Relaxed point defects in Mg3B2N4 (P2/c)

Each is one defect in a periodic cell, named by the atoms that it adds and removes. Nearby atoms may have rearranged, and its site needn't be the most stable one. Unless it was free, the lattice is the bulk crystal's, which may come from another functional.

Li in place of one Mg atom (B16LiMg23N32, charge -1), loosely relaxed in r2SCAN:
72
Lattice="9.0417 -5.4943 0.0652 -9.0417 -5.4943 -0.0652 0.0161 -5.4943 -10.5088" pbc="T T T"
B 4.543 -10.987 -10.472
Mg -0.327 -12.377 -10.298
Mg -0.339 -6.882 -10.286
N 1.44 -13.474 -10.126
N 1.431 -8.002 -10.096
N -3.972 -10.823 -9.37
N 5.117 -10.823 -9.279
Mg -2.319 -9.58 -9.262
Mg 6.843 -9.58 -9.251
N -0.551 -10.723 -9.106
N -0.483 -5.213 -9.107
B 2.21 -13.615 -9.03
B 2.205 -8.133 -9.014
N -6.065 -8.247 -8.024
Mg -4.512 -12.19 -7.915
B -0.021 -10.731 -7.884
Li -4.511 -9.534 -7.913
N 2.988 -8.254 -7.94
Mg -4.512 -6.88 -7.913
B 0.044 -5.239 -7.881
Mg 4.532 -9.54 -7.849
N -2.956 -8.25 -7.8
N 6.078 -8.256 -7.757
N 0.506 -10.695 -6.66
B -2.185 -8.118 -6.731
B 6.862 -8.128 -6.684
N 0.57 -5.223 -6.658
Mg -6.704 -9.574 -6.564
N -5.052 -10.824 -6.455
N 3.949 -10.819 -6.416
Mg 2.224 -9.576 -6.448
N -1.411 -7.97 -5.639
N 7.638 -7.991 -5.604
Mg 0.369 -12.366 -5.481
Mg 0.354 -6.87 -5.462
B -4.479 -10.988 -5.274
B 4.525 -10.984 -5.225
Mg -0.33 -9.613 -5.059
Mg -0.257 -4.115 -5.087
N -7.55 -8.494 -4.952
N 1.451 -8.51 -4.854
Mg -2.202 -6.89 -4.081
N -3.942 -5.655 -4.094
Mg 6.849 -6.921 -4.011
N 5.145 -5.663 -4.004
N -0.472 -11.282 -3.872
B -6.811 -8.363 -3.852
N -0.48 -5.751 -3.868
B 2.211 -8.35 -3.771
N -6.056 -8.237 -2.755
N 2.981 -8.203 -2.69
Mg -4.527 -6.937 -2.664
B 0.005 -11.263 -2.628
N -2.969 -8.201 -2.57
Mg 4.536 -6.937 -2.592
B 0.004 -5.73 -2.626
Mg -4.534 -4.196 -2.647
Mg 4.545 -4.198 -2.607
N 6.07 -8.234 -2.501
B -2.201 -8.354 -1.488
B -2.221 -2.869 -1.468
N 0.481 -11.292 -1.384
N 0.487 -5.761 -1.383
N -5.133 -5.664 -1.251
Mg -6.837 -6.927 -1.243
Mg 2.213 -6.898 -1.173
N 3.954 -5.658 -1.16
N -1.444 -8.52 -0.404
N -1.487 -3.007 -0.365
Mg 0.341 -9.621 -0.196
Mg 0.264 -4.122 -0.167
B -4.556 -5.495 -0.044

Li in place of one Mg atom (B16LiMg23N32, charge +1), loosely relaxed in r2SCAN:
72
Lattice="9.0417 -5.4943 0.0652 -9.0417 -5.4943 -0.0652 0.0161 -5.4943 -10.5088" pbc="T T T"
B -4.94 -10.622 -10.493
Mg -0.316 -12.35 -10.28
Mg -0.365 -6.838 -10.282
N 1.534 -13.498 -10.115
N 1.374 -8.017 -10.103
B 2.48 -14.039 -9.385
N 5.184 -10.804 -9.305
N -4.654 -10.139 -9.23
Mg 6.849 -9.504 -9.24
Mg -2.363 -9.396 -9.248
N -0.745 -10.721 -9.096
N -0.491 -5.159 -9.112
B 2.14 -8.167 -9.022
N -5.603 -9.095 -8.632
Mg -4.233 -6.803 -7.989
B -0.155 -10.723 -7.891
Mg 4.502 -9.551 -7.884
N 2.921 -8.304 -7.945
B 0.037 -5.28 -7.895
N 5.984 -8.169 -7.766
N -2.854 -8.213 -7.685
Mg 4.34 -6.796 -7.696
Li -4.157 -9.56 -7.327
N 0.45 -10.702 -6.704
B 6.818 -8.096 -6.713
N 0.58 -5.345 -6.679
Mg -6.693 -9.831 -6.602
B -2.099 -8.097 -6.595
N 3.953 -10.942 -6.507
Mg 2.193 -9.644 -6.463
N -5.027 -10.931 -6.333
N 7.64 -8.031 -5.663
Mg 0.367 -12.394 -5.553
N -1.38 -7.991 -5.483
Mg 0.392 -6.919 -5.376
B 4.499 -11.036 -5.283
N -7.44 -8.508 -5.161
Mg -0.219 -4.137 -5.151
B 4.623 -5.541 -5.092
Mg -0.297 -9.659 -5
N 1.503 -8.584 -4.833
N -3.991 -5.62 -4.131
B -6.77 -8.336 -4.01
Mg 6.896 -6.97 -4.017
Mg -2.188 -6.823 -3.998
N -0.405 -11.38 -3.896
N 5.254 -5.62 -3.922
N -0.433 -5.701 -3.843
B 2.248 -8.364 -3.75
N -6.097 -8.186 -2.858
Mg 4.529 -9.631 -2.67
N 3.009 -8.15 -2.669
Mg -4.583 -6.876 -2.686
B 0.035 -11.309 -2.643
B 0.022 -5.69 -2.59
Mg 4.552 -4.135 -2.592
N 6.083 -8.243 -2.527
N -3.019 -8.099 -2.491
Mg 4.587 -6.896 -2.537
B -2.246 -2.841 -1.47
N 0.481 -11.288 -1.386
B -2.217 -8.274 -1.442
Mg -6.915 -7.017 -1.286
N 0.478 -5.74 -1.334
Mg 2.229 -6.805 -1.213
N -5.164 -5.615 -1.184
N 3.948 -5.588 -1.153
N -1.423 -8.463 -0.385
N -1.554 -2.936 -0.335
Mg 0.286 -9.618 -0.244
Mg 0.166 -4.106 -0.142
B 4.556 -5.447 0.024

Li in place of one Mg atom (B16LiMg23N32, charge +3), loosely relaxed in r2SCAN:
72
Lattice="9.0417 -5.4943 0.0652 -9.0417 -5.4943 -0.0652 0.0161 -5.4943 -10.5088" pbc="T T T"
B -4.516 -10.979 -10.52
Mg -0.364 -12.21 -10.3
Mg -0.156 -6.717 -10.303
N 1.493 -7.958 -10.125
N 1.593 -13.223 -9.937
N 5.407 -10.748 -9.56
N -4.062 -10.775 -9.282
Mg -2.227 -9.671 -9.26
Mg 6.937 -9.416 -9.239
Li -2.706 -6.926 -9.204
B 2.233 -8.228 -9.056
N -0.407 -5.103 -9.079
N -0.477 -10.654 -9.038
B 2.349 -12.968 -8.917
Mg 4.497 -9.835 -8.053
N 2.996 -8.47 -7.972
N 3.199 -13.019 -7.791
B 0.02 -10.768 -7.806
Mg -4.537 -9.41 -7.814
N -2.868 -8.335 -7.832
Mg 4.502 -6.885 -7.804
B 0.015 -5.254 -7.825
N 5.949 -8.437 -7.634
N 3.722 -11.995 -7.171
B -2.114 -8.301 -6.743
N 0.562 -10.828 -6.583
B 6.723 -8.245 -6.557
N 0.419 -5.366 -6.56
N -5.091 -10.803 -6.468
Mg 1.941 -9.337 -6.504
B -4.593 -6.643 -6.015
Mg 2.134 -4.542 -6.015
N -1.375 -8.232 -5.638
N 7.496 -8.043 -5.486
Mg 0.26 -12.486 -5.379
Mg 0.199 -6.962 -5.354
B -4.456 -10.92 -5.284
Mg -0.484 -4.205 -5.003
Mg -0.291 -9.773 -4.922
N -7.67 -8.638 -4.856
N -4.077 -6.452 -4.852
N 1.427 -8.506 -4.767
Mg -2.218 -7.211 -4.126
N 5.164 -5.553 -4.031
Mg 6.812 -6.923 -3.888
B -6.876 -8.352 -3.818
N -0.691 -5.864 -3.819
N -0.469 -11.395 -3.748
B 2.103 -8.263 -3.647
N -6.047 -8.082 -2.811
Mg -4.508 -6.791 -2.824
Mg -4.487 -9.52 -2.667
Mg 4.408 -6.748 -2.64
B -0.192 -5.715 -2.59
B 0.085 -11.236 -2.546
N -2.988 -8.091 -2.457
N 2.79 -7.987 -2.532
N 5.884 -8.089 -2.275
Mg 4.222 -9.309 -1.999
B -2.156 -8.229 -1.422
N 0.336 -5.598 -1.368
N 0.656 -11.123 -1.346
Mg -6.762 -6.889 -1.257
N -5.027 -5.622 -1.253
B -2.34 -2.666 -1.28
Mg 2.126 -6.53 -1.178
N 3.859 -5.436 -1.225
N -1.329 -8.373 -0.379
Mg 0.419 -9.484 -0.159
N -1.567 -2.747 -0.182
B 4.621 -5.343 -0.131
Mg 0.21 -3.979 -0.149

Li in place of one Mg atom (B16LiMg23N32, charge +2, atomic moments summing to 0.7 μB), relaxed in r2SCAN:
72
Lattice="9.0417 -5.4943 0.0652 -9.0417 -5.4943 -0.0652 0.0161 -5.4943 -10.5088" pbc="T T T"
B -4.539 -10.967 -10.524
Mg -0.311 -12.237 -10.29
Mg -0.175 -6.729 -10.301
N 1.486 -7.955 -10.101
N 1.606 -13.23 -9.9
N 5.419 -10.733 -9.573
N -4.09 -10.757 -9.286
Mg -2.23 -9.687 -9.271
Mg 6.928 -9.404 -9.26
Li -2.747 -6.924 -9.178
N -0.48 -10.666 -9.059
N -0.421 -5.108 -9.077
B 2.228 -8.234 -9.034
B 2.352 -12.969 -8.857
Mg 4.491 -9.89 -8.036
N 2.998 -8.488 -7.961
N -2.809 -8.359 -7.857
B -0.009 -10.778 -7.817
Mg -4.536 -9.319 -7.824
Mg 4.491 -6.869 -7.807
B 0.011 -5.254 -7.825
N 3.194 -12.972 -7.739
N 5.938 -8.438 -7.638
N 3.643 -11.861 -7.071
B -2.095 -8.288 -6.746
N 0.508 -10.84 -6.587
B 6.717 -8.254 -6.564
N 0.432 -5.36 -6.565
N -5.091 -10.759 -6.485
Mg 1.989 -9.459 -6.505
Mg -6.905 -9.96 -6.131
B -4.7 -6.491 -5.91
N -1.376 -8.205 -5.627
N 7.494 -8.062 -5.492
Mg 0.256 -12.49 -5.383
Mg 0.233 -6.979 -5.362
B -4.465 -10.901 -5.301
Mg -0.467 -4.215 -4.995
Mg -0.312 -9.764 -4.945
N -7.68 -8.633 -4.843
N 1.451 -8.554 -4.797
N -4.101 -6.319 -4.779
Mg -2.25 -7.144 -4.16
N 5.157 -5.56 -4.05
Mg 6.813 -6.922 -3.905
B -6.888 -8.365 -3.795
N -0.651 -5.873 -3.813
N -0.47 -11.388 -3.748
B 2.125 -8.303 -3.678
N -6.067 -8.114 -2.78
Mg -4.538 -6.81 -2.833
Mg -4.491 -9.536 -2.657
Mg 4.405 -6.764 -2.658
N 2.808 -8.022 -2.561
B -0.142 -5.735 -2.588
B 0.081 -11.233 -2.543
N -2.992 -8.09 -2.474
N 5.896 -8.103 -2.311
Mg 4.251 -9.348 -2.067
B -2.151 -8.226 -1.444
N 0.391 -5.624 -1.367
N 0.647 -11.127 -1.339
N -5.04 -5.628 -1.26
B -2.33 -2.684 -1.314
Mg -6.769 -6.901 -1.243
N 3.875 -5.469 -1.231
Mg 2.167 -6.6 -1.146
N -1.318 -8.372 -0.403
Mg 0.225 -3.996 -0.154
N -1.554 -2.775 -0.221
Mg 0.438 -9.478 -0.136
B 4.638 -5.357 -0.139

Li in place of one Mg atom (B16LiMg23N32, atomic moments summing to 0.7 μB), loosely relaxed in r2SCAN:
72
Lattice="9.0417 -5.4943 0.0652 -9.0417 -5.4943 -0.0652 0.0161 -5.4943 -10.5088" pbc="T T T"
B -4.5 -10.982 -10.538
B 4.527 -10.986 -10.47
Li -0.329 -6.834 -10.378
Mg -0.314 -12.36 -10.309
N 1.457 -13.472 -10.098
N 1.55 -8.026 -10.121
N -3.921 -10.821 -9.347
N 5.082 -10.814 -9.269
Mg 6.855 -9.607 -9.274
Mg -2.196 -9.543 -9.333
N -0.494 -10.697 -9.116
N -0.452 -5.181 -9.106
B 2.209 -13.622 -9.009
B 2.261 -8.14 -9.007
N -6.06 -8.268 -7.991
Mg -4.462 -12.271 -7.919
B 0.009 -10.73 -7.884
Mg -4.509 -9.544 -7.924
N 3.009 -8.259 -7.901
B 0.036 -5.237 -7.877
Mg 4.516 -12.29 -7.842
Mg 4.567 -9.552 -7.805
N -2.982 -8.251 -7.822
N 6.095 -8.264 -7.766
B -2.203 -8.117 -6.745
B 6.866 -8.137 -6.683
N 0.513 -10.719 -6.649
N 0.529 -5.233 -6.63
N -5.081 -10.827 -6.491
Mg -6.814 -9.582 -6.493
N 3.958 -10.832 -6.399
Mg 2.222 -9.609 -6.413
N -1.443 -7.981 -5.657
N 7.619 -8 -5.591
Mg 0.34 -12.369 -5.458
Mg 0.329 -6.881 -5.438
B -4.515 -10.986 -5.293
B -4.514 -5.502 -5.268
Mg -0.337 -9.614 -5.064
Mg -0.319 -4.134 -5.036
N -7.596 -8.502 -4.907
N 1.442 -8.515 -4.852
Mg -2.212 -6.912 -4.06
N -3.943 -5.662 -4.073
Mg 6.827 -6.906 -4.018
N 5.095 -5.652 -4.031
N -0.519 -11.27 -3.887
N -0.504 -5.783 -3.85
B -6.839 -8.353 -3.817
B 2.195 -8.361 -3.761
B 0.015 -11.22 -2.66
N -6.066 -8.215 -2.737
N 2.969 -8.213 -2.683
N -2.979 -8.221 -2.565
Mg -4.519 -6.936 -2.635
Mg 4.503 -6.933 -2.612
B 0.002 -5.747 -2.616
Mg -4.543 -4.198 -2.649
Mg 4.524 -4.189 -2.592
N 6.046 -8.214 -2.536
B -2.201 -8.358 -1.486
B -2.208 -2.884 -1.526
N 0.547 -11.212 -1.448
N 0.51 -5.757 -1.385
Mg -6.859 -6.87 -1.242
Mg 2.204 -6.906 -1.177
N 3.953 -5.663 -1.161
N -5.098 -5.65 -1.219
N -1.452 -3.07 -0.456
N -1.442 -8.499 -0.4
Mg 0.336 -9.639 -0.196
Mg 0.315 -4.079 -0.205
